Relaxed structures from a DFT study of an adatom of H on free-standing monolayer 1T-ZrSe2

They can include metastable forms and reference structures, such as a clean host or a free molecule. Learned potentials proposed many of the starting structures, and made any amorphous part.

A slab (HSe72Zr36, charge +2, net moment 1 μB), relaxed in r2SCAN+rVV10:
109
Lattice="22.7573 0 0 -11.3786 19.7084 0 0 0 19" pbc="T T F"
Se 1.987 1.147 7.261
Se 5.716 1.112 7.331
Se 9.484 1.111 7.339
Se 13.253 1.112 7.329
Se 16.981 1.148 7.258
Se 20.864 1.065 7.296
Se 0.022 4.387 7.295
Se 3.822 4.393 7.331
Se 15.147 4.394 7.328
Se 18.948 4.387 7.294
Se -1.894 7.668 7.296
Se 1.913 7.664 7.316
Se 5.705 7.658 7.34
Se 13.264 7.658 7.339
Se 17.057 7.664 7.315
Se -3.792 10.949 7.303
Se 0.005 10.949 7.303
Se 3.803 10.938 7.316
Se 7.59 10.92 7.329
Se 11.379 10.92 7.329
Se 15.166 10.939 7.316
Se 9.485 14.132 7.258
Se -5.685 14.234 7.297
Se -1.894 14.237 7.303
Se 1.896 14.233 7.295
Se 5.696 14.213 7.293
Se 13.274 14.215 7.295
Se -7.568 17.534 7.296
Se -3.785 17.532 7.316
Se -0.004 17.532 7.315
Se 3.779 17.533 7.293
Se 7.614 17.534 7.294
Se 11.355 17.535 7.297
Se 7.597 4.386 7.356
Se 11.371 4.386 7.355
Se 9.484 7.654 7.355
Zr 0.152 0.086 8.742
Zr 18.816 0.087 8.739
Zr 9.484 16.251 8.74
Zr -1.894 3.296 8.822
Zr -9.471 16.419 8.823
Zr 5.683 16.42 8.82
Zr 3.855 0 8.893
Zr 7.604 0.001 8.901
Zr 11.364 0.001 8.9
Zr 15.113 0.001 8.889
Zr 1.928 3.337 8.892
Zr 5.707 3.295 8.922
Zr 9.484 3.29 8.931
Zr 13.261 3.296 8.92
Zr 17.04 3.337 8.889
Zr -3.785 6.582 8.861
Zr -0.003 6.582 8.861
Zr 3.803 6.584 8.901
Zr 7.592 6.568 8.931
Zr 11.377 6.569 8.93
Zr 15.166 6.584 8.899
Zr 5.683 9.841 8.9
Zr 9.484 9.837 8.921
Zr 13.286 9.841 8.9
Zr -5.682 9.858 8.874
Zr -1.894 9.86 8.868
Zr 1.894 9.858 8.874
Zr -7.57 13.138 8.862
Zr -3.786 13.137 8.869
Zr -0.002 13.137 8.868
Zr 3.783 13.139 8.861
Zr 7.558 13.088 8.89
Zr 11.412 13.088 8.89
Zr -5.679 16.413 8.862
Zr -1.894 16.419 8.874
Zr 1.891 16.414 8.861
Se 9.484 18.615 10.277
Se 0.003 2.174 10.395
Se 18.965 2.174 10.393
Se -1.894 5.459 10.418
Se -3.785 8.758 10.437
Se -0.003 8.758 10.437
Se -1.894 12.045 10.437
Se -5.686 12.05 10.437
Se 1.898 12.051 10.437
Se -7.598 15.338 10.419
Se -3.795 15.326 10.437
Se 0.007 15.326 10.437
Se 3.81 15.338 10.418
Se 7.603 15.337 10.393
Se 11.365 15.336 10.394
Se -9.494 18.624 10.395
Se 5.706 18.624 10.393
Se 3.792 2.189 10.457
Se 7.588 2.181 10.484
Se 11.382 2.181 10.483
Se 15.177 2.189 10.455
Se 1.886 5.484 10.456
Se 5.683 5.48 10.485
Se 9.485 5.476 10.499
Se 13.286 5.48 10.483
Se 17.083 5.483 10.454
Se 3.784 8.767 10.464
Se 7.58 8.766 10.484
Se 11.39 8.765 10.483
Se 15.186 8.767 10.463
Se 9.484 12.048 10.455
Se 5.679 12.052 10.455
Se 13.29 12.051 10.455
Se -5.686 18.6 10.457
Se -1.893 18.601 10.464
Se 1.899 18.6 10.455
H 9.478 18.612 11.742

A slab (HSe72Zr36, charge +1), relaxed in r2SCAN+rVV10:
109
Lattice="22.7573 0 0 -11.3786 19.7084 0 0 0 19" pbc="T T F"
Se 1.87 1.106 7.304
Se 5.705 1.112 7.305
Se 9.488 1.109 7.328
Se 13.269 1.109 7.329
Se 17.053 1.112 7.307
Se 20.888 1.107 7.308
Se -0.001 4.354 7.298
Se 3.887 4.436 7.266
Se 7.61 4.397 7.343
Se 15.146 4.397 7.344
Se 18.867 4.437 7.267
Se -1.92 7.673 7.305
Se 1.918 7.674 7.304
Se 5.717 7.678 7.342
Se 17.04 7.678 7.343
Se -3.807 10.949 7.327
Se 3.805 10.95 7.327
Se 7.597 10.943 7.349
Se 15.158 10.942 7.349
Se -0.001 10.954 7.307
Se -5.697 14.223 7.327
Se -1.899 14.234 7.315
Se 1.897 14.235 7.315
Se 5.695 14.224 7.327
Se 9.484 14.206 7.342
Se 13.271 14.206 7.342
Se 11.378 17.414 7.273
Se -7.592 17.495 7.306
Se -3.792 17.518 7.307
Se -0.001 17.522 7.315
Se 3.79 17.519 7.307
Se 7.59 17.498 7.307
Se 11.378 4.395 7.352
Se 9.49 7.67 7.367
Se 13.265 7.67 7.367
Se 11.377 10.94 7.366
Zr 2.048 3.374 8.737
Zr 20.706 3.377 8.736
Zr -0.002 6.585 8.826
Zr 11.38 19.53 8.753
Zr -7.576 19.703 8.828
Zr 7.577 19.703 8.833
Zr 5.751 3.283 8.903
Zr 9.498 3.286 8.911
Zr 13.257 3.286 8.913
Zr 17.006 3.284 8.905
Zr -3.825 6.625 8.904
Zr 3.821 6.622 8.902
Zr 7.6 6.58 8.932
Zr 11.377 6.575 8.941
Zr 15.154 6.58 8.933
Zr -5.699 9.87 8.91
Zr -1.892 9.869 8.871
Zr 1.891 9.868 8.871
Zr 5.696 9.869 8.909
Zr 9.485 9.853 8.938
Zr 13.27 9.852 8.938
Zr -7.578 13.124 8.909
Zr -3.788 13.144 8.884
Zr 0 13.145 8.88
Zr 3.787 13.144 8.883
Zr 7.575 13.125 8.908
Zr 11.377 13.12 8.931
Zr -9.449 16.369 8.904
Zr -5.675 16.423 8.871
Zr -1.891 16.422 8.879
Zr 1.892 16.423 8.879
Zr 5.676 16.424 8.872
Zr 9.45 16.37 8.904
Zr -3.785 19.697 8.87
Zr 0 19.703 8.884
Zr 3.785 19.699 8.871
Se -0.001 2.195 10.27
Se 3.773 2.2 10.397
Se 18.982 2.203 10.399
Se -1.896 5.456 10.396
Se 1.896 5.456 10.395
Se -0.001 8.742 10.425
Se -1.891 12.043 10.446
Se 1.89 12.043 10.446
Se -3.792 15.336 10.446
Se -0.001 15.331 10.447
Se 3.79 15.336 10.446
Se -9.496 18.622 10.403
Se -5.704 18.623 10.425
Se -1.902 18.611 10.446
Se 1.9 18.611 10.446
Se 5.703 18.623 10.427
Se 9.496 18.621 10.404
Se 7.585 2.175 10.465
Se 11.377 2.176 10.474
Se 15.169 2.174 10.467
Se 5.684 5.474 10.465
Se 9.482 5.465 10.493
Se 13.274 5.465 10.494
Se 17.071 5.474 10.467
Se -3.781 8.771 10.465
Se 3.779 8.77 10.464
Se 7.576 8.766 10.492
Se 11.377 8.761 10.506
Se 15.179 8.767 10.492
Se 9.471 12.05 10.491
Se 13.284 12.049 10.491
Se -5.678 12.053 10.472
Se 5.676 12.053 10.471
Se -7.571 15.335 10.465
Se 7.569 15.335 10.465
Se 11.378 15.332 10.466
H 0.015 2.203 11.734

A slab (HSe72Zr36, charge +1), relaxed in r2SCAN+rVV10:
109
Lattice="22.7573 0 0 -11.3786 19.7084 0 0 0 19" pbc="T T F"
Se 1.98 1.141 7.705
Se 5.703 1.108 7.803
Se 9.483 1.109 7.811
Se 13.266 1.108 7.811
Se 17.027 1.121 7.786
Se 20.84 1.068 7.78
Se 0.015 4.382 7.777
Se 3.813 4.383 7.802
Se 7.597 4.386 7.828
Se 11.378 4.386 7.833
Se 15.162 4.387 7.821
Se 18.949 4.38 7.787
Se -1.903 7.665 7.778
Se 1.911 7.662 7.788
Se 5.704 7.658 7.813
Se 9.488 7.661 7.836
Se 13.27 7.662 7.829
Se 17.056 7.662 7.806
Se -3.799 10.946 7.789
Se 0 10.947 7.779
Se 3.806 10.94 7.791
Se 7.594 10.932 7.816
Se 11.38 10.937 7.828
Se 15.163 10.941 7.81
Se -5.693 14.227 7.782
Se -1.899 14.233 7.779
Se 1.898 14.233 7.773
Se 5.702 14.22 7.783
Se 9.486 14.182 7.792
Se 13.267 14.219 7.794
Se -7.577 17.528 7.782
Se -3.788 17.53 7.79
Se -0.001 17.531 7.79
Se 3.788 17.533 7.78
Se 7.612 17.531 7.801
Se 11.346 17.511 7.784
Zr 0.159 0.093 9.124
Zr 18.879 0.056 9.293
Zr -1.898 3.3 9.323
Zr -0.007 6.586 9.329
Zr -1.896 9.86 9.348
Zr 1.893 9.86 9.342
Zr 0 13.138 9.342
Zr 3.786 13.139 9.339
Zr 9.488 16.322 9.297
Zr -9.47 16.414 9.33
Zr -5.678 16.408 9.333
Zr -1.892 16.416 9.343
Zr 1.894 16.415 9.337
Zr 5.682 16.418 9.32
Zr 7.616 0.001 9.369
Zr 11.378 0 9.372
Zr 15.136 -0.001 9.376
Zr 5.706 3.293 9.392
Zr 9.487 3.292 9.4
Zr 13.268 3.292 9.398
Zr 17.05 3.319 9.387
Zr 1.929 3.355 9.371
Zr -3.792 6.579 9.352
Zr 3.811 6.594 9.368
Zr 7.595 6.569 9.402
Zr 11.38 6.57 9.407
Zr 15.167 6.578 9.39
Zr 9.485 9.843 9.405
Zr 13.281 9.845 9.394
Zr -5.686 9.856 9.366
Zr 5.69 9.852 9.377
Zr -7.577 13.135 9.358
Zr -3.787 13.135 9.351
Zr 7.569 13.108 9.381
Zr 11.4 13.106 9.395
Zr -7.508 19.7 9.373
Se 0.008 2.13 10.849
Se 3.789 2.188 10.923
Se 15.176 2.185 10.943
Se 18.982 2.185 10.903
Se -1.886 5.461 10.903
Se 1.883 5.479 10.928
Se 17.084 5.481 10.945
Se -3.782 8.757 10.921
Se 0 8.756 10.908
Se 3.781 8.762 10.933
Se -1.892 12.045 10.914
Se 1.896 12.047 10.909
Se 5.674 12.049 10.935
Se 9.48 12.049 10.95
Se -5.684 12.051 10.924
Se -7.591 15.343 10.909
Se -3.794 15.329 10.911
Se 0.004 15.326 10.908
Se 3.799 15.332 10.9
Se 7.583 15.332 10.904
Se 11.382 15.346 10.909
Se -5.691 18.599 10.93
Se -1.897 18.601 10.931
Se 1.895 18.598 10.931
Se 5.694 18.61 10.901
Se -9.53 18.652 10.852
Se 7.587 2.179 10.95
Se 11.38 2.179 10.953
Se 5.68 5.479 10.951
Se 9.482 5.472 10.969
Se 13.283 5.475 10.963
Se 7.577 8.763 10.958
Se 11.385 8.761 10.967
Se 15.185 8.764 10.951
Se 13.29 12.052 10.951
Se 9.244 18.475 11.122
H 10.53 19.2 11.295

A slab (HSe72Zr36, net moment 1 μB), relaxed in r2SCAN+rVV10:
109
Lattice="22.7573 0 0 -11.3786 19.7084 0 0 0 19" pbc="T T F"
Se 1.983 1.142 7.263
Se 5.713 1.109 7.345
Se 9.483 1.106 7.348
Se 13.252 1.111 7.344
Se 16.981 1.142 7.259
Se 20.86 1.069 7.315
Se 0.02 4.388 7.309
Se 3.82 4.389 7.342
Se 15.144 4.389 7.344
Se 18.945 4.385 7.31
Se -1.897 7.665 7.311
Se 1.909 7.664 7.332
Se 5.702 7.656 7.344
Se 13.264 7.656 7.349
Se 17.055 7.662 7.333
Se -3.796 10.946 7.324
Se 0.001 10.947 7.324
Se 3.798 10.937 7.332
Se 7.589 10.918 7.343
Se 11.376 10.92 7.346
Se 15.165 10.938 7.335
Se 9.481 14.132 7.264
Se -5.689 14.231 7.312
Se -1.897 14.234 7.324
Se 1.894 14.231 7.312
Se 5.692 14.209 7.31
Se 13.27 14.213 7.315
Se -7.571 17.529 7.314
Se -3.787 17.527 7.334
Se -0.005 17.528 7.334
Se 3.777 17.53 7.311
Se 7.605 17.528 7.314
Se 11.356 17.529 7.318
Se 7.595 4.382 7.368
Se 11.37 4.383 7.37
Se 9.483 7.652 7.368
Zr 0.155 0.09 8.762
Zr 18.803 0.089 8.76
Zr -1.892 3.289 8.835
Zr 9.476 16.242 8.764
Zr -9.482 16.42 8.843
Zr 5.681 16.416 8.835
Zr 7.601 -0.002 8.914
Zr 11.361 -0.001 8.913
Zr 15.11 -0.001 8.905
Zr 1.929 3.334 8.905
Zr 5.705 3.291 8.932
Zr 9.483 3.289 8.943
Zr 13.26 3.293 8.934
Zr 17.038 3.333 8.902
Zr -3.787 6.575 8.879
Zr -0.005 6.577 8.879
Zr 3.801 6.582 8.909
Zr 7.589 6.565 8.94
Zr 11.374 6.566 8.943
Zr 15.163 6.581 8.913
Zr 5.682 9.838 8.911
Zr 9.482 9.835 8.932
Zr 13.283 9.839 8.915
Zr -5.686 9.854 8.893
Zr -1.897 9.855 8.888
Zr 1.891 9.855 8.892
Zr -7.576 13.138 8.883
Zr -3.789 13.135 8.889
Zr -0.003 13.135 8.889
Zr 3.784 13.136 8.88
Zr 7.558 13.084 8.905
Zr 11.407 13.087 8.908
Zr -5.686 16.412 8.881
Zr -1.898 16.417 8.892
Zr 1.89 16.412 8.879
Zr -7.527 19.705 8.907
Se 9.481 18.613 10.277
Se 0.004 2.177 10.411
Se 18.965 2.173 10.408
Se -1.895 5.455 10.433
Se -7.602 15.337 10.437
Se 3.809 15.334 10.434
Se 7.597 15.329 10.412
Se 11.362 15.334 10.415
Se -9.495 18.624 10.414
Se 5.702 18.619 10.409
Se 3.792 2.189 10.47
Se 7.584 2.178 10.496
Se 11.378 2.178 10.496
Se 15.173 2.188 10.469
Se 1.887 5.481 10.475
Se 5.681 5.478 10.493
Se 9.481 5.473 10.515
Se 13.284 5.478 10.496
Se 17.08 5.477 10.476
Se -3.789 8.754 10.453
Se -0.004 8.756 10.453
Se 3.781 8.764 10.475
Se 7.578 8.762 10.493
Se 11.386 8.763 10.496
Se 15.184 8.764 10.478
Se -5.69 12.047 10.454
Se -1.897 12.042 10.46
Se 1.896 12.046 10.454
Se 5.678 12.046 10.476
Se 9.481 12.041 10.472
Se 13.284 12.049 10.48
Se -3.796 15.324 10.454
Se 0.005 15.325 10.454
Se -5.689 18.6 10.479
Se -1.896 18.598 10.477
Se 1.898 18.599 10.477
H 9.49 18.611 11.741

A slab (HSe72Zr36, net moment 1 μB), relaxed in r2SCAN+rVV10:
109
Lattice="22.7573 0 0 -11.3786 19.7084 0 0 0 19" pbc="T T F"
Se 1.983 1.145 7.261
Se 5.712 1.112 7.339
Se 9.483 1.108 7.34
Se 13.253 1.112 7.338
Se 16.983 1.145 7.26
Se 20.861 1.071 7.316
Se 0.019 4.387 7.31
Se 3.819 4.392 7.339
Se 15.146 4.392 7.338
Se 18.947 4.387 7.309
Se -1.896 7.668 7.309
Se 1.908 7.665 7.329
Se 5.701 7.659 7.339
Se 13.265 7.659 7.339
Se 17.058 7.665 7.329
Se -3.793 10.949 7.321
Se 0.002 10.949 7.321
Se 3.799 10.94 7.328
Se 7.589 10.922 7.338
Se 11.376 10.922 7.338
Se 15.167 10.94 7.328
Se 9.483 14.136 7.26
Se -5.686 14.233 7.308
Se -1.896 14.236 7.321
Se 1.895 14.233 7.308
Se 5.693 14.215 7.308
Se 13.272 14.215 7.308
Se -7.57 17.532 7.309
Se -3.787 17.529 7.329
Se -0.005 17.529 7.329
Se 3.778 17.532 7.309
Se 7.608 17.532 7.315
Se 11.358 17.532 7.315
Se 7.594 4.385 7.36
Se 11.371 4.385 7.36
Se 9.483 7.656 7.359
Zr 0.157 0.091 8.761
Zr 18.807 0.092 8.761
Zr -1.896 3.291 8.839
Zr 9.483 16.244 8.761
Zr -9.476 16.421 8.838
Zr 5.685 16.422 8.837
Zr 3.853 0.001 8.902
Zr 7.602 0.001 8.907
Zr 11.363 0.001 8.907
Zr 15.111 0.001 8.901
Zr 1.927 3.337 8.902
Zr 5.705 3.294 8.926
Zr 9.483 3.291 8.933
Zr 13.26 3.294 8.926
Zr 17.038 3.338 8.902
Zr -3.787 6.579 8.877
Zr -0.004 6.579 8.878
Zr 3.802 6.584 8.907
Zr 7.591 6.568 8.933
Zr 11.375 6.568 8.933
Zr 15.163 6.584 8.907
Zr 5.682 9.841 8.906
Zr 9.483 9.837 8.925
Zr 13.283 9.841 8.906
Zr -5.684 9.857 8.887
Zr -1.896 9.858 8.887
Zr 1.893 9.857 8.888
Zr -7.575 13.14 8.876
Zr -3.789 13.138 8.886
Zr -0.002 13.138 8.886
Zr 3.784 13.14 8.876
Zr 7.557 13.088 8.901
Zr 11.409 13.088 8.901
Zr -5.684 16.415 8.877
Zr -1.896 16.419 8.887
Zr 1.892 16.415 8.876
Se 9.483 18.614 10.276
Se 0.004 2.176 10.41
Se 18.961 2.177 10.41
Se -1.896 5.458 10.434
Se -7.6 15.338 10.433
Se 3.808 15.338 10.433
Se 7.6 15.334 10.409
Se 11.366 15.333 10.409
Se -9.492 18.624 10.41
Se 5.7 18.624 10.41
Se 3.794 2.191 10.466
Se 7.587 2.182 10.488
Se 11.379 2.182 10.488
Se 15.171 2.191 10.465
Se 1.888 5.482 10.473
Se 5.682 5.48 10.488
Se 9.483 5.476 10.506
Se 13.283 5.48 10.488
Se 17.078 5.482 10.473
Se -3.789 8.758 10.451
Se -0.003 8.758 10.451
Se 3.783 8.767 10.471
Se 7.578 8.764 10.487
Se 11.387 8.764 10.487
Se 15.183 8.767 10.471
Se -5.69 12.049 10.45
Se -1.896 12.045 10.458
Se 1.898 12.049 10.451
Se 5.68 12.05 10.472
Se 9.483 12.044 10.464
Se 13.286 12.049 10.472
Se -3.796 15.328 10.451
Se 0.004 15.328 10.451
Se -5.687 18.602 10.473
Se -1.896 18.601 10.472
Se 1.896 18.602 10.473
H 9.483 18.612 11.74

A slab (HSe72Zr36, net moment 1 μB), relaxed in r2SCAN+rVV10:
109
Lattice="22.7573 0 0 -11.3786 19.7084 0 0 0 19" pbc="T T F"
Se 11.377 17.442 7.711
Se 1.883 1.118 7.792
Se 5.694 1.106 7.795
Se 9.482 1.104 7.808
Se 13.27 1.104 7.808
Se 17.058 1.106 7.795
Se 20.87 1.119 7.793
Se -0.003 4.354 7.801
Se 3.834 4.399 7.782
Se 7.593 4.383 7.817
Se 11.377 4.385 7.821
Se 15.16 4.384 7.818
Se 18.918 4.4 7.784
Se -1.913 7.662 7.787
Se 1.907 7.662 7.785
Se 5.703 7.665 7.81
Se 9.485 7.661 7.827
Se 13.268 7.661 7.828
Se 17.049 7.665 7.812
Se -3.806 10.945 7.791
Se -0.003 10.95 7.777
Se 3.801 10.945 7.789
Se 7.594 10.943 7.801
Se 11.377 10.94 7.816
Se 15.159 10.943 7.803
Se -5.698 14.226 7.793
Se -1.9 14.236 7.786
Se 1.894 14.236 7.785
Se 5.693 14.226 7.79
Se 9.485 14.218 7.799
Se 13.268 14.218 7.8
Se -7.593 17.508 7.781
Se -3.794 17.523 7.783
Se -0.003 17.524 7.791
Se 3.789 17.523 7.782
Se 7.588 17.509 7.78
Zr 11.376 19.535 9.163
Zr 1.984 3.332 9.298
Zr 20.767 3.333 9.3
Zr -0.002 6.578 9.329
Zr -1.896 9.861 9.345
Zr 1.892 9.861 9.344
Zr -0.002 13.139 9.35
Zr 3.787 13.14 9.348
Zr -5.682 16.424 9.341
Zr 5.676 16.424 9.339
Zr -7.579 19.705 9.336
Zr 7.574 19.705 9.337
Zr 5.721 3.284 9.39
Zr 9.488 3.287 9.387
Zr 13.263 3.287 9.387
Zr 17.03 3.284 9.391
Zr -3.812 6.6 9.379
Zr 3.807 6.599 9.376
Zr 7.592 6.575 9.393
Zr 11.376 6.573 9.398
Zr 15.16 6.575 9.396
Zr 5.689 9.857 9.371
Zr 9.483 9.851 9.391
Zr 13.269 9.851 9.393
Zr 17.063 9.857 9.374
Zr -3.791 13.14 9.35
Zr 7.573 13.117 9.364
Zr 11.376 13.125 9.384
Zr 15.18 13.117 9.366
Zr -9.446 16.366 9.373
Zr -1.896 16.421 9.355
Zr 1.891 16.421 9.354
Zr 9.441 16.367 9.372
Zr -3.79 19.704 9.357
Zr -0.002 19.706 9.367
Zr 3.786 19.704 9.357
Se 3.778 2.184 10.916
Se 7.583 2.178 10.95
Se 18.974 2.184 10.917
Se -1.896 5.477 10.908
Se 1.892 5.477 10.906
Se 5.684 5.479 10.944
Se 17.068 5.479 10.946
Se -3.785 8.77 10.94
Se -0.002 8.754 10.91
Se 3.781 8.77 10.938
Se -1.896 12.045 10.914
Se 1.892 12.045 10.913
Se -5.684 12.055 10.933
Se 5.679 12.055 10.93
Se 9.472 12.051 10.944
Se 13.28 12.051 10.945
Se -7.58 15.336 10.938
Se -3.797 15.332 10.919
Se -0.002 15.328 10.922
Se 3.793 15.332 10.917
Se 7.575 15.336 10.936
Se 11.376 15.331 10.93
Se -9.531 18.632 10.868
Se -5.705 18.616 10.913
Se -1.903 18.61 10.925
Se 1.898 18.61 10.925
Se 5.7 18.616 10.913
Se 9.526 18.631 10.868
Se 11.376 2.181 10.95
Se 15.169 2.178 10.95
Se 9.479 5.472 10.958
Se 13.273 5.472 10.959
Se 7.576 8.767 10.953
Se 11.376 8.764 10.965
Se 15.176 8.767 10.955
Se -0.002 2.458 11.12
H -0.001 0.974 11.289

A slab (HSe72Zr36, net moment 1 μB), relaxed in r2SCAN+rVV10:
109
Lattice="22.7573 0 0 -11.3786 19.7084 0 0 0 19" pbc="T T F"
Se 1.963 1.134 7.709
Se 5.702 1.108 7.798
Se 9.484 1.108 7.804
Se 13.268 1.109 7.813
Se 17.028 1.124 7.783
Se 20.846 1.076 7.787
Se 0.012 4.383 7.777
Se 3.81 4.385 7.799
Se 7.595 4.386 7.817
Se 11.38 4.386 7.829
Se 15.163 4.387 7.817
Se 18.95 4.383 7.792
Se -1.9 7.665 7.782
Se 1.907 7.665 7.792
Se 5.701 7.66 7.804
Se 9.488 7.663 7.829
Se 13.27 7.662 7.821
Se 17.059 7.663 7.807
Se -3.797 10.948 7.79
Se 0.001 10.95 7.787
Se 3.803 10.944 7.793
Se 7.593 10.936 7.814
Se 11.38 10.939 7.818
Se 15.165 10.942 7.807
Se -5.691 14.231 7.781
Se -1.896 14.235 7.787
Se 1.898 14.235 7.781
Se 5.699 14.225 7.79
Se 9.487 14.185 7.783
Se 13.27 14.221 7.793
Se -7.578 17.529 7.777
Se -3.787 17.529 7.791
Se 0 17.531 7.793
Se 3.79 17.533 7.79
Se 7.609 17.533 7.802
Se 11.353 17.517 7.788
Zr 0.148 0.087 9.161
Zr 18.879 0.058 9.297
Zr -1.897 3.296 9.332
Zr -0.005 6.579 9.339
Zr 3.787 13.139 9.349
Zr 9.489 16.322 9.297
Zr -9.474 16.418 9.331
Zr -5.684 16.416 9.338
Zr 1.893 16.419 9.349
Zr 5.684 16.421 9.333
Zr 7.61 0.003 9.365
Zr 11.375 0.002 9.375
Zr 15.138 0.001 9.38
Zr 1.927 3.347 9.37
Zr 5.701 3.292 9.383
Zr 9.484 3.29 9.393
Zr 13.266 3.291 9.396
Zr 17.052 3.317 9.39
Zr -3.791 6.577 9.355
Zr 3.807 6.59 9.366
Zr 7.591 6.568 9.394
Zr 11.376 6.569 9.4
Zr 15.166 6.577 9.387
Zr 9.482 9.844 9.396
Zr 13.279 9.846 9.387
Zr -5.686 9.857 9.366
Zr -1.895 9.86 9.354
Zr 1.895 9.858 9.351
Zr 5.689 9.852 9.376
Zr -7.579 13.138 9.355
Zr -3.788 13.139 9.354
Zr 0.001 13.14 9.352
Zr 7.569 13.111 9.38
Zr 11.398 13.11 9.39
Zr -1.894 16.421 9.351
Zr -7.518 19.704 9.369
Se 0.006 2.142 10.864
Se 3.79 2.189 10.928
Se 7.583 2.18 10.945
Se 15.171 2.187 10.946
Se 18.977 2.185 10.914
Se -1.892 5.463 10.91
Se 1.886 5.477 10.935
Se 5.679 5.477 10.945
Se 17.08 5.482 10.949
Se -3.787 8.758 10.924
Se -0.001 8.756 10.918
Se 3.78 8.761 10.934
Se 15.181 8.765 10.95
Se -1.896 12.045 10.922
Se 1.895 12.046 10.917
Se 5.676 12.048 10.942
Se 9.479 12.046 10.946
Se -5.688 12.051 10.924
Se 13.287 12.052 10.949
Se -7.594 15.34 10.91
Se -3.797 15.33 10.918
Se 0 15.327 10.916
Se 3.799 15.333 10.914
Se 7.586 15.331 10.908
Se 11.38 15.344 10.915
Se -9.521 18.644 10.865
Se -5.692 18.603 10.935
Se -1.902 18.602 10.933
Se 1.893 18.601 10.942
Se 5.692 18.614 10.908
Se 11.377 2.181 10.956
Se 9.479 5.473 10.967
Se 13.279 5.477 10.959
Se 7.577 8.762 10.957
Se 11.382 8.762 10.96
Se 9.257 18.482 11.115
H 10.546 19.211 11.291

A slab (HSe72Zr36, charge +1), relaxed in HSE06:
109
Lattice="22.7534 0 0 -11.3767 19.705 0 0 0 19" pbc="T T F"
Se 1.87 1.109 7.312
Se 5.704 1.111 7.305
Se 9.487 1.109 7.324
Se 13.269 1.11 7.326
Se 17.051 1.112 7.309
Se 20.886 1.113 7.318
Se -0.002 4.348 7.316
Se 3.884 4.433 7.27
Se 7.609 4.397 7.343
Se 15.147 4.398 7.346
Se 18.869 4.434 7.275
Se -1.918 7.669 7.311
Se 1.917 7.669 7.308
Se 5.716 7.675 7.344
Se 17.039 7.675 7.348
Se -3.806 10.944 7.329
Se 0 10.949 7.307
Se 3.807 10.945 7.326
Se -5.697 14.219 7.327
Se -1.898 14.23 7.311
Se 1.898 14.231 7.311
Se 5.698 14.221 7.326
Se 9.485 14.203 7.344
Se 13.27 14.202 7.345
Se 11.378 17.41 7.271
Se -7.59 17.494 7.306
Se -3.79 17.515 7.303
Se 0.001 17.518 7.31
Se 3.792 17.515 7.305
Se 7.591 17.496 7.308
Se 11.378 4.396 7.352
Se 9.491 7.669 7.372
Se 13.265 7.669 7.374
Se 7.599 10.94 7.352
Se 11.378 10.937 7.373
Se 15.156 10.939 7.355
Zr 2.056 3.376 8.75
Zr 20.695 3.379 8.757
Zr 0.001 6.578 8.831
Zr 11.379 19.518 8.753
Zr -7.576 19.702 8.827
Zr 7.579 19.701 8.83
Zr 5.754 3.283 8.9
Zr 9.499 3.284 8.906
Zr 13.255 3.284 8.908
Zr 16.999 3.284 8.905
Zr -3.824 6.627 8.907
Zr 3.824 6.624 8.902
Zr 7.601 6.578 8.934
Zr 11.377 6.574 8.943
Zr 15.152 6.579 8.938
Zr -5.697 9.869 8.912
Zr -1.889 9.866 8.87
Zr 1.89 9.865 8.868
Zr 5.697 9.868 8.907
Zr 9.485 9.85 8.942
Zr 13.269 9.85 8.944
Zr -7.574 13.121 8.909
Zr -3.786 13.141 8.878
Zr 0.001 13.142 8.874
Zr 3.788 13.141 8.877
Zr 7.575 13.121 8.907
Zr 11.377 13.117 8.935
Zr -9.446 16.364 8.901
Zr -5.674 16.422 8.866
Zr -1.89 16.418 8.872
Zr 1.893 16.419 8.873
Zr 5.676 16.422 8.867
Zr 9.448 16.364 8.902
Zr -3.784 19.693 8.865
Zr 0.001 19.699 8.875
Zr 3.786 19.693 8.867
Se 0.002 2.19 10.267
Se 3.78 2.199 10.398
Se 18.973 2.199 10.402
Se -1.897 5.459 10.403
Se 1.9 5.457 10.4
Se 0.001 8.743 10.422
Se -1.89 12.042 10.438
Se 1.892 12.041 10.437
Se -3.79 15.333 10.436
Se 0 15.327 10.437
Se 3.791 15.332 10.436
Se -9.493 18.617 10.399
Se -5.701 18.619 10.418
Se -1.899 18.607 10.435
Se 1.9 18.607 10.436
Se 5.702 18.618 10.421
Se 9.496 18.616 10.4
Se 7.587 2.173 10.458
Se 11.377 2.174 10.465
Se 15.166 2.173 10.461
Se 5.686 5.472 10.462
Se 9.481 5.462 10.489
Se 13.272 5.462 10.491
Se 17.067 5.472 10.466
Se -3.778 8.769 10.464
Se 3.78 8.768 10.46
Se 7.575 8.764 10.489
Se 11.376 8.758 10.507
Se 15.178 8.765 10.493
Se 9.47 12.048 10.49
Se 13.283 12.048 10.491
Se -5.674 12.051 10.469
Se 5.676 12.05 10.466
Se -7.568 15.334 10.46
Se 7.57 15.333 10.46
Se 11.378 15.33 10.462
H 0.024 2.191 11.73
